Relaxed surfaces of Zr5Bi3 (P63/mcm)

Miller indices refer to the conventional cell with roughly a = 8.6 Å, c = 5.8 Å. A slab's termination, or an adsorbate's site, needn't be the most stable one. Unless it was free, the lattice is the bulk crystal's, which may come from another functional.

A (0001) slab (12 Bi and 20 Zr atoms, net moment 2.3 μB), relaxed in r2SCAN+rVV10 with the first 14 atoms held:
32
Lattice="8.6555 0 0 -4.3278 7.4959 0 0 0 26.669" pbc="T T F"
Bi 3.341 0 11.876
Zr 6.459 0 11.876
Zr 1.098 1.902 11.876
Bi -1.671 2.894 11.876
Bi 2.657 4.602 11.876
Zr -3.229 5.594 11.876
Zr 4.328 2.499 13.334
Zr 0 4.997 13.334
Zr 2.197 0 14.793
Bi 5.314 0 14.793
Zr -1.098 1.902 14.793
Bi 1.671 2.894 14.793
Bi -2.657 4.602 14.793
Zr 3.229 5.594 14.793
Zr 4.328 2.499 7.677
Bi 1.652 3.054 8.641
Bi -2.509 4.539 8.641
Bi 0.857 7.399 8.641
Zr 1.88 0.034 9.297
Zr 7.686 1.612 9.297
Zr 3.417 5.851 9.297
Zr 4.328 2.499 10.43
Zr 0 4.997 10.351
Zr 0 4.997 16.239
Zr 4.328 2.499 16.318
Zr 0.911 1.645 17.372
Zr -3.358 5.884 17.372
Zr 2.447 7.462 17.372
Bi 3.471 0.097 18.028
Bi 6.836 2.957 18.028
Bi 2.676 4.442 18.028
Zr 0 4.997 18.992

A (0001) slab (12 Bi and 20 Zr atoms, net moment 6 μB), relaxed in r2SCAN+rVV10 with the first 16 atoms held:
32
Lattice="8.6555 0 0 -4.3278 7.4959 0 0 0 25.2104" pbc="T T F"
Zr 2.197 0 10.417
Bi 5.314 0 10.417
Zr -1.098 1.902 10.417
Bi 1.671 2.894 10.417
Bi -2.657 4.602 10.417
Zr 3.229 5.594 10.417
Zr 4.328 2.499 11.876
Zr 0 4.997 11.876
Bi 3.341 0 13.334
Zr 6.459 0 13.334
Zr 1.098 1.902 13.334
Bi -1.671 2.894 13.334
Bi 2.657 4.602 13.334
Zr -3.229 5.594 13.334
Zr 4.328 2.499 14.793
Zr 0 4.997 14.793
Bi 3.432 0 7.36
Bi -1.716 2.972 7.36
Bi 2.612 4.524 7.36
Zr 6.834 0 7.872
Zr 0.911 1.577 7.872
Zr -3.417 5.919 7.872
Zr 4.328 2.499 8.876
Zr 0 4.997 8.876
Zr 2.229 0 16.05
Zr -1.115 1.93 16.05
Zr 3.213 5.566 16.05
Bi 5.349 0 16.541
Bi 1.653 2.863 16.541
Bi -2.675 4.632 16.541
Zr 4.328 2.499 17.603
Zr 0 4.997 17.603

A (10-12) slab (24 Bi and 40 Zr atoms, net moment 12.9 μB), relaxed in r2SCAN+rVV10 with the first 28 atoms held:
64
Lattice="8.6555 0 0 0 16.0872 0 0 0 25.2549" pbc="T T F"
Zr 7.557 4.418 10.578
Zr 5.426 12.462 10.578
Zr 0 7.831 10.815
Zr 4.328 15.875 10.815
Zr 2.197 2.645 11.268
Bi 5.314 2.645 11.268
Zr 2.131 10.689 11.268
Bi 7.669 10.689 11.268
Zr 4.328 5.503 11.721
Zr 0 13.546 11.721
Zr 7.557 0.872 11.958
Zr 5.426 8.916 11.958
Bi 2.657 7.992 12.318
Bi 1.671 16.035 12.318
Bi 6.985 6.4 12.937
Bi 5.999 14.443 12.937
Zr 1.098 5.476 13.297
Zr 3.229 13.52 13.297
Zr 4.328 0.846 13.534
Zr 0 8.889 13.534
Bi 3.341 3.703 13.987
Zr 6.459 3.703 13.987
Bi 0.986 11.747 13.987
Zr 6.524 11.747 13.987
Zr 4.328 6.561 14.44
Zr 0 14.604 14.44
Zr 1.098 1.93 14.677
Zr 3.229 9.974 14.677
Bi 7.046 4.135 7.368
Bi 5.937 12.178 7.368
Bi 3.437 1.431 8.086
Bi 0.891 9.474 8.086
Zr 8.595 6.622 8.194
Zr 4.388 14.666 8.194
Zr 0.806 2.886 8.644
Zr 3.522 10.929 8.644
Zr 6.474 1.616 8.787
Zr 6.509 9.66 8.787
Zr 4.336 4.229 8.975
Zr 8.647 12.272 8.975
Bi 5.893 6.85 9.386
Zr 3.186 8.018 9.418
Bi 7.09 14.894 9.386
Zr 1.142 16.062 9.418
Bi 1.762 5.368 10.076
Bi 2.565 13.411 10.076
Bi 6.893 0.98 15.179
Bi 6.09 9.024 15.179
Zr 7.514 6.373 15.837
Zr 5.47 14.417 15.837
Bi 1.565 7.541 15.869
Bi 2.762 15.585 15.869
Zr 4.319 2.119 16.28
Zr 0.009 10.163 16.28
Zr 2.182 4.732 16.468
Zr 2.146 12.776 16.468
Zr 7.85 3.463 16.611
Zr 5.134 11.506 16.611
Zr 4.268 7.769 17.061
Zr 0.06 15.813 17.061
Bi 5.219 4.917 17.169
Bi 7.764 12.961 17.169
Bi 1.609 2.213 17.887
Bi 2.719 10.257 17.887

A (10-10) slab (12 Bi and 20 Zr atoms, net moment 7 μB), relaxed in r2SCAN+rVV10 with the first 12 atoms held:
32
Lattice="5.8345 0 0 0 8.6555 0 0 0 28.2835" pbc="T T F"
Zr 4.376 3.229 12.296
Zr 1.459 5.426 12.296
Zr 0 0 12.892
Zr 2.917 0 12.892
Bi 1.459 2.657 13.288
Bi 4.376 5.999 13.288
Bi 4.376 1.671 14.996
Bi 1.459 6.985 14.996
Zr 0 4.328 15.391
Zr 2.917 4.328 15.391
Zr 1.459 1.098 15.987
Zr 4.376 7.557 15.987
Bi 1.459 2.621 7.326
Bi 4.376 6.034 7.326
Zr 0 0 8.003
Zr 2.917 0 8.003
Zr 4.376 3.322 8.644
Zr 1.459 5.334 8.644
Bi 4.376 0.987 10.417
Zr 1.459 2.154 10.375
Zr 4.376 6.502 10.375
Bi 1.459 7.668 10.417
Zr 4.376 2.174 17.908
Bi 1.459 3.34 17.867
Bi 4.376 5.315 17.867
Zr 1.459 6.482 17.908
Zr 1.459 1.006 19.64
Zr 4.376 7.649 19.64
Zr 0 4.328 20.281
Zr 2.917 4.328 20.281
Bi 4.376 1.706 20.957
Bi 1.459 6.949 20.957

A (10-11) slab (18 Bi and 30 Zr atoms, net moment 6.9 μB), relaxed in r2SCAN+rVV10 with the first 18 atoms held:
48
Lattice="8.6555 0 0 4.3278 9.499 0 0 0 28.8474" pbc="T T F"
Zr 3.229 0.066 12.104
Zr 9.754 4.77 12.139
Bi 6.985 3.988 12.748
Zr 8.656 1.432 12.889
Bi 5.314 8.063 13.273
Zr 10.852 8.063 13.273
Zr 4.328 5.196 13.656
Bi 2.657 2.64 13.797
Zr 5.426 1.857 14.406
Zr 7.557 6.562 14.441
Bi 10.326 5.78 15.05
Zr 8.656 3.224 15.191
Zr 2.131 0.356 15.575
Bi 7.669 0.356 15.575
Zr 4.328 6.987 15.958
Bi 5.999 4.432 16.099
Zr 3.229 3.649 16.708
Zr 9.754 8.354 16.743
Bi 6.837 0.042 8.128
Bi 5.211 4.251 8.288
Zr 4.217 7.143 8.425
Zr 7.974 5.614 8.616
Bi 6.911 8.497 8.907
Zr 2.188 4.656 9.005
Zr 4.404 1.446 9.118
Zr 7.478 2.928 9.904
Bi 1.646 2.109 10.29
Zr 9.55 7.607 10.27
Zr 4.307 9.097 10.605
Zr 6.516 6.308 11.024
Bi 3.423 6.289 11.09
Zr 4.317 3.38 11.32
Bi 5.995 0.854 11.556
Bi 6.988 7.565 17.291
Zr 8.667 5.039 17.528
Zr 6.467 2.111 17.824
Bi 9.561 2.13 17.757
Zr 4.349 8.822 18.242
Zr 3.433 0.812 18.577
Bi 11.337 6.31 18.557
Zr 5.505 5.491 18.943
Zr 8.579 6.974 19.729
Zr 2.14 3.763 19.843
Bi 10.4 9.422 19.941
Zr 5.009 2.805 20.231
Zr 8.767 1.277 20.423
Bi 7.773 4.168 20.559
Bi 6.147 8.377 20.72

A (11-20) slab (18 Bi and 30 Zr atoms, net moment 9.5 μB), relaxed in r2SCAN+rVV10 with the first 18 atoms held:
48
Lattice="5.8345 0 0 0 14.9918 0 0 0 28.0489" pbc="T T F"
Zr 4.376 7.496 11.828
Zr 1.459 0 11.893
Bi 4.376 4.602 12.354
Bi 4.376 10.39 12.354
Zr 1.459 5.594 12.926
Zr 1.459 9.398 12.926
Bi 4.376 0 13.038
Zr 0 2.499 14.024
Zr 2.917 2.499 14.024
Zr 0 12.493 14.024
Zr 2.917 12.493 14.024
Bi 1.459 0 15.011
Zr 4.376 5.594 15.123
Zr 4.376 9.398 15.123
Bi 1.459 4.602 15.695
Bi 1.459 10.39 15.695
Zr 4.376 0 16.156
Zr 1.459 7.496 16.221
Bi 4.376 2.91 7.916
Bi 4.376 12.081 7.916
Bi 4.376 7.496 8.567
Zr 4.376 0 8.724
Zr 1.459 1.717 8.76
Zr 1.459 13.274 8.76
Zr 2.944 4.994 9.709
Zr 5.808 4.994 9.709
Zr 2.944 9.998 9.709
Zr 5.808 9.998 9.709
Bi 1.459 7.496 10.585
Zr 4.376 1.966 10.875
Zr 4.376 13.026 10.875
Bi 1.459 2.925 11.376
Bi 1.459 12.067 11.376
Bi 4.376 2.925 16.673
Bi 4.376 12.067 16.673
Zr 1.459 1.966 17.174
Zr 1.459 13.026 17.174
Bi 4.376 7.496 17.464
Zr 0.026 4.994 18.34
Zr 2.891 4.994 18.34
Zr 0.026 9.998 18.34
Zr 2.891 9.998 18.34
Zr 1.459 0 19.325
Zr 4.376 1.717 19.289
Zr 4.376 13.274 19.289
Bi 1.459 7.496 19.482
Bi 1.459 2.91 20.133
Bi 1.459 12.081 20.133

A (11-22) slab (30 Bi and 50 Zr atoms, net moment 7 μB), relaxed in r2SCAN+rVV10 with the first 22 atoms held:
80
Lattice="10.4384 0 0 0 14.9918 0 0 0 25.9924" pbc="T T F"
Zr 1.399 5.594 11.173
Bi 6.525 7.496 11.235
Zr 1.399 9.398 11.173
Bi 10.108 0 12.338
Zr 4.796 1.902 12.401
Zr 4.796 13.089 12.401
Bi 9.541 4.602 12.721
Bi 9.541 10.39 12.721
Zr 1.303 2.499 12.996
Zr 6.522 4.997 12.996
Zr 3.94 7.496 12.978
Zr 9.105 7.496 13.015
Zr 6.522 9.995 12.996
Zr 1.303 12.493 12.996
Bi 3.504 4.602 13.272
Bi 3.504 10.39 13.272
Zr 8.248 1.902 13.592
Zr 8.248 13.089 13.592
Bi 2.936 0 13.654
Zr 1.208 5.594 14.82
Bi 6.52 7.496 14.757
Zr 1.208 9.398 14.82
Bi 6.683 0 7.383
Bi 6.164 4.578 7.643
Bi 6.164 10.414 7.643
Zr 1.84 1.715 7.911
Zr 1.84 13.276 7.911
Bi 0.171 4.529 8.102
Bi 0.171 10.462 8.102
Zr 8.31 2.515 8.185
Zr 3.212 4.791 8.209
Zr 3.212 10.201 8.209
Zr 8.31 12.477 8.185
Zr 5.983 7.496 8.406
Bi 9.963 0 8.557
Zr 4.938 1.864 8.926
Zr 4.938 13.128 8.926
Zr 0.234 7.496 9.029
Bi 3.206 7.496 9.597
Zr 8.357 5.554 9.917
Zr 8.357 9.438 9.917
Bi 2.682 2.941 10.439
Bi 2.682 12.051 10.439
Zr 2.207 0 10.472
Zr 7.519 0 10.519
Zr 10.09 2.463 10.515
Zr 4.891 5.025 10.532
Zr 4.891 9.967 10.532
Zr 10.09 12.529 10.515
Bi 7.095 2.906 10.867
Bi 7.095 12.086 10.867
Bi 5.95 2.906 15.125
Bi 5.95 12.086 15.125
Zr 0.399 0 15.52
Zr 5.525 0 15.474
Zr 2.955 2.463 15.477
Zr 8.153 5.025 15.461
Zr 8.153 9.967 15.461
Zr 2.955 12.529 15.477
Bi 10.363 2.941 15.553
Bi 10.363 12.051 15.553
Zr 4.687 5.554 16.076
Zr 4.687 9.438 16.076
Bi 9.838 7.496 16.395
Zr 2.372 7.496 16.964
Zr 8.106 1.864 17.066
Zr 8.106 13.128 17.066
Bi 3.082 0 17.435
Zr 7.061 7.496 17.587
Zr 4.735 2.515 17.807
Zr 9.833 4.791 17.784
Zr 9.833 10.201 17.784
Zr 4.735 12.477 17.807
Bi 2.436 4.529 17.891
Bi 2.436 10.462 17.891
Zr 0.767 1.715 18.081
Zr 0.767 13.276 18.081
Bi 6.881 4.578 18.349
Bi 6.881 10.414 18.349
Bi 6.362 0 18.61
